Relaxed structures: P6/mmm ThNi2(0001) on C2/m MgMoO4(010)

5 cells of ThNi2(0001) on 1 of MgMoO4(010), with [1-100] along [001]; the film is strained by +0.8% and −4.9% in the plane and +2.7% along its normal. The learned potential PET-MAD placed the film on the substrate, for up to three pairs of terminations. DFT then relaxed up to 6 Å on each side of the interface, with the rest of the substrate held and the rest of the film rigid, and the same atoms of each slab alone.

The interface (16 Mg, 16 Mo, 40 Ni, 64 O and 20 Th atoms), relaxed in r2SCAN+rVV10:
156
Lattice="7.0184 0 0 -3.0587 9.7729 0 0 0 50.4" pbc="T T F"
O 1.966 0.051 7.692
O 1.995 9.719 7.692
Mg -3.057 9.771 8.239
Mo 3.51 0 8.604
O -0.112 1.432 9.525
O 4.069 8.334 9.523
O 3.573 1.458 9.593
O 0.391 8.319 9.6
Mo 0.007 2.342 11.012
O 1.587 3.135 11.02
O 2.376 6.633 11.03
Mo 3.953 7.429 11.014
Mg 3.594 2.842 11.069
O 5.598 3.446 11.085
O -1.639 6.326 11.086
Mg 0.367 6.928 11.07
O 3.881 1.368 12.333
O 0.075 8.391 12.343
O -0.087 1.327 12.42
O 3.497 4.461 12.382
O 0.463 5.306 12.379
O 4.047 8.448 12.419
Mg -1.529 4.885 12.6
Mo 1.98 4.886 13.267
Mo 0.45 9.769 13.324
Mg 0 0.001 13.935
O 1.994 0.412 14.19
O 5.695 3.585 14.155
O -1.734 6.189 14.153
O 1.965 9.361 14.19
O 1.638 3.49 14.261
O 2.321 6.283 14.261
O -0.157 1.369 15.592
O 3.903 1.95 15.592
Mg 1.885 1.963 15.592
Mo 5.525 2.637 15.592
Mo -1.565 7.136 15.592
O 0.056 7.823 15.592
Mg 2.075 7.81 15.592
O 4.116 8.404 15.592
O 1.638 3.49 16.923
O 2.321 6.283 16.923
O 1.994 0.412 16.994
O 5.71 3.578 17.04
O -1.75 6.195 17.04
O 1.965 9.361 16.994
Mg 0 0 17.232
Mo 3.509 0 17.884
Mo 1.98 4.886 17.905
Mg -1.529 4.886 18.557
O -0.221 1.308 18.749
O 4.181 8.465 18.749
O 3.495 4.474 18.795
O 0.465 5.299 18.795
O 3.851 1.396 18.867
O 0.109 8.376 18.867
Mo -0.036 2.249 20.197
O 1.586 2.937 20.197
Mg 3.604 2.924 20.197
O 5.646 3.518 20.197
O -1.686 6.255 20.197
Mg 0.356 6.849 20.197
O 2.374 6.836 20.197
Mo 3.995 7.524 20.197
O -0.224 1.308 21.639
O 3.824 1.391 21.588
O 3.497 4.477 21.574
O 0.466 5.288 21.561
O 0.145 8.401 21.578
O 4.184 8.469 21.633
Mg -1.529 4.898 21.853
Mo 1.978 4.886 22.439
Mo 3.515 0.005 22.593
Mg 3.956 9.753 23.191
O -1.596 6.268 23.325
O 1.609 3.52 23.445
O 5.584 3.592 23.377
O 2.334 6.268 23.424
O 1.99 9.328 23.446
O 1.963 0.366 23.453
O 3.885 1.711 24.648
O -0.125 1.449 24.69
Mg 1.878 2.009 24.693
Mo 5.454 2.531 24.747
Mg 2.088 7.736 24.729
O 4.085 8.326 24.73
Mo -1.522 7.205 24.788
O 0.077 7.968 24.865
O 2.201 6.295 26.149
O 1.998 3.39 26.173
O -1.733 6.197 26.199
O 5.506 3.402 26.257
Mo 2.003 4.862 27.12
Mg 5.447 4.826 27.58
O 0.379 5.008 27.881
O 3.53 4.763 28.215
Ni 4.887 0.995 29.016
Ni 3.661 3.227 29.45
Ni 3.467 6.257 29.472
Ni 0.207 0.968 29.641
Ni 3.004 8.616 29.607
Ni 0.558 8.767 29.634
Ni 2.554 1.13 29.676
Ni -1.299 7.194 29.691
Ni 6.057 2.998 29.794
Ni 0.181 5.189 29.762
Th 1.405 3.05 31.328
Th 4.967 5.023 31.416
Th 1.518 7.012 31.395
Th -1.896 8.938 31.42
Th 4.789 1.06 31.483
Ni 2.603 5.043 33.344
Ni 0.116 1.06 33.419
Ni 2.413 1.17 33.426
Ni 3.728 3.061 33.429
Ni 6.049 3.08 33.389
Ni 0.313 4.972 33.361
Ni 3.91 6.922 33.448
Ni -0.8 6.97 33.432
Ni 0.439 8.907 33.453
Ni 2.768 8.909 33.481
Th 4.777 1.105 35.306
Th 1.358 3.059 35.306
Th 4.957 5.014 35.306
Th 1.538 6.968 35.306
Th -1.881 8.923 35.306
Ni 0.113 1.081 37.236
Ni 2.421 1.127 37.236
Ni 3.712 3.036 37.236
Ni 6.02 3.081 37.236
Ni 0.293 4.991 37.236
Ni 2.601 5.036 37.236
Ni 3.892 6.945 37.236
Ni -0.818 6.99 37.236
Ni 0.473 8.9 37.236
Ni 2.781 8.945 37.236
Th 4.771 1.105 39.095
Th 1.352 3.059 39.095
Th 4.951 5.014 39.095
Th 1.532 6.968 39.095
Th -1.887 8.923 39.095
Ni 0.123 1.08 41.135
Ni 2.428 1.131 41.15
Ni 3.722 3.035 41.135
Ni 6.028 3.085 41.15
Ni 0.303 4.989 41.135
Ni 2.609 5.04 41.15
Ni 3.903 6.944 41.135
Ni -0.81 6.995 41.15
Ni 0.484 8.898 41.135
Ni 2.789 8.949 41.15
Th 4.781 1.108 42.749
Th 1.362 3.063 42.749
Th 4.961 5.017 42.749
Th 1.542 6.972 42.749
Th -1.877 8.926 42.749

The slab of C2/m MgMoO4(010) alone (16 Mg, 16 Mo and 64 O atoms), relaxed in r2SCAN+rVV10:
96
Lattice="7.0184 0 0 -3.0587 9.7729 0 0 0 33.6" pbc="T T F"
O 1.966 0.051 6.599
O 1.995 9.719 6.599
Mg -3.057 9.771 7.146
Mo 3.51 0 7.511
O -0.112 1.432 8.432
O 4.069 8.334 8.43
O 3.573 1.458 8.499
O 0.391 8.319 8.507
Mo 0.007 2.342 9.919
O 1.587 3.135 9.927
O 2.376 6.633 9.937
Mo 3.953 7.429 9.921
Mg 3.594 2.842 9.976
O 5.598 3.446 9.992
O -1.639 6.326 9.993
Mg 0.367 6.928 9.977
O 3.881 1.368 11.24
O -0.087 1.327 11.327
O 3.497 4.461 11.289
O 0.463 5.306 11.286
O 0.075 8.391 11.25
O 4.047 8.448 11.326
Mg -1.529 4.885 11.507
Mo 1.98 4.886 12.174
Mo 0.45 9.769 12.231
Mg 0 0.001 12.841
O 1.994 0.412 13.097
O 5.695 3.585 13.062
O -1.734 6.189 13.06
O 1.965 9.361 13.097
O 1.638 3.49 13.168
O 2.321 6.283 13.168
O -0.157 1.369 14.499
O 3.903 1.95 14.499
Mg 1.885 1.963 14.499
Mo 5.525 2.637 14.499
Mo -1.565 7.136 14.499
O 0.056 7.823 14.499
Mg 2.075 7.81 14.499
O 4.116 8.404 14.499
O 1.638 3.49 15.829
O 2.321 6.283 15.829
O 1.994 0.412 15.901
O 5.71 3.578 15.947
O -1.75 6.195 15.947
O 1.965 9.361 15.901
Mg 0 0 16.139
Mo 3.509 0 16.791
Mo 1.98 4.886 16.812
Mg -1.529 4.886 17.464
O -0.221 1.308 17.655
O 3.495 4.474 17.702
O 0.465 5.299 17.702
O 4.181 8.465 17.655
O 3.851 1.396 17.773
O 0.109 8.376 17.773
Mo -0.036 2.249 19.104
O 1.586 2.937 19.104
Mg 3.604 2.924 19.104
O 5.646 3.518 19.104
O -1.686 6.255 19.104
Mg 0.356 6.849 19.104
O 2.374 6.836 19.104
Mo 3.995 7.524 19.104
O -0.227 1.31 20.545
O 3.826 1.379 20.498
O 3.499 4.474 20.471
O 0.462 5.296 20.47
O 0.135 8.395 20.499
O 4.186 8.467 20.543
Mg -1.529 4.886 20.755
Mo 1.981 4.889 21.334
Mo 3.51 0.001 21.511
Mg 0.001 0.002 22.095
O 1.609 3.523 22.335
O 5.575 3.569 22.277
O -1.615 6.221 22.258
O 2.355 6.262 22.324
O 1.962 0.422 22.358
O 1.999 9.355 22.358
O -0.126 1.454 23.62
O 3.891 1.739 23.637
Mg 1.88 2.057 23.619
Mg 2.082 7.72 23.616
O 0.071 8.037 23.633
O 4.088 8.324 23.621
Mo 5.465 2.549 23.677
Mo -1.504 7.228 23.667
O 1.922 3.436 25.094
O 2.038 6.335 25.084
O 5.568 3.448 25.173
O -1.605 6.313 25.153
Mo 1.98 4.889 26.086
Mg -1.528 4.889 26.464
O 3.515 4.846 27.009
O 0.447 4.939 27.01

The strained slab of P6/mmm ThNi2(0001) alone (40 Ni and 20 Th atoms), relaxed in r2SCAN+rVV10:
60
Lattice="7.0184 0 0 -3.0587 9.7729 0 0 0 26.88" pbc="T T F"
Ni 4.781 0.733 6.577
Ni 0.34 8.446 7.124
Ni 2.947 8.383 7.148
Ni 0.089 0.858 7.197
Ni 2.473 0.945 7.21
Ni 6.052 3.006 7.169
Ni 3.644 3.066 7.154
Ni 0.057 5.456 7.228
Ni 2.987 5.651 7.187
Ni -1.873 7.05 7.155
Th 1.35 3.088 8.733
Th 4.943 4.971 8.901
Th 4.772 1.057 8.986
Th 1.517 6.955 8.951
Th -1.879 8.888 8.952
Ni 0.109 1.057 10.935
Ni 2.398 1.133 10.925
Ni 3.688 3.029 10.937
Ni 6.009 3.048 10.935
Ni 0.267 4.939 10.907
Ni 2.563 5.008 10.919
Ni -0.834 6.948 10.989
Ni 3.872 6.9 10.996
Ni 0.436 8.881 11.011
Ni 2.768 8.915 11.008
Th 4.75 1.075 12.824
Th 1.331 3.029 12.824
Th 4.931 4.984 12.824
Th 1.512 6.939 12.824
Th -1.907 8.893 12.824
Ni 0.087 1.052 14.754
Ni 2.395 1.097 14.755
Ni 3.686 3.006 14.754
Ni 5.994 3.051 14.755
Ni 0.267 4.961 14.754
Ni 2.575 5.006 14.755
Ni 3.866 6.915 14.754
Ni -0.844 6.96 14.755
Ni 0.447 8.87 14.754
Ni 2.755 8.915 14.755
Th 4.744 1.075 16.613
Th 1.325 3.029 16.613
Th 4.925 4.984 16.613
Th 1.506 6.938 16.613
Th -1.914 8.893 16.613
Ni 0.097 1.05 18.654
Ni 2.402 1.101 18.668
Ni 3.696 3.005 18.654
Ni 6.001 3.055 18.668
Ni 0.277 4.959 18.654
Ni 2.582 5.01 18.668
Ni 3.876 6.914 18.654
Ni -0.837 6.965 18.668
Ni 0.457 8.868 18.654
Ni 2.763 8.919 18.668
Th 4.755 1.078 20.268
Th 1.336 3.033 20.268
Th 4.935 4.987 20.268
Th 1.516 6.942 20.268
Th -1.903 8.896 20.268
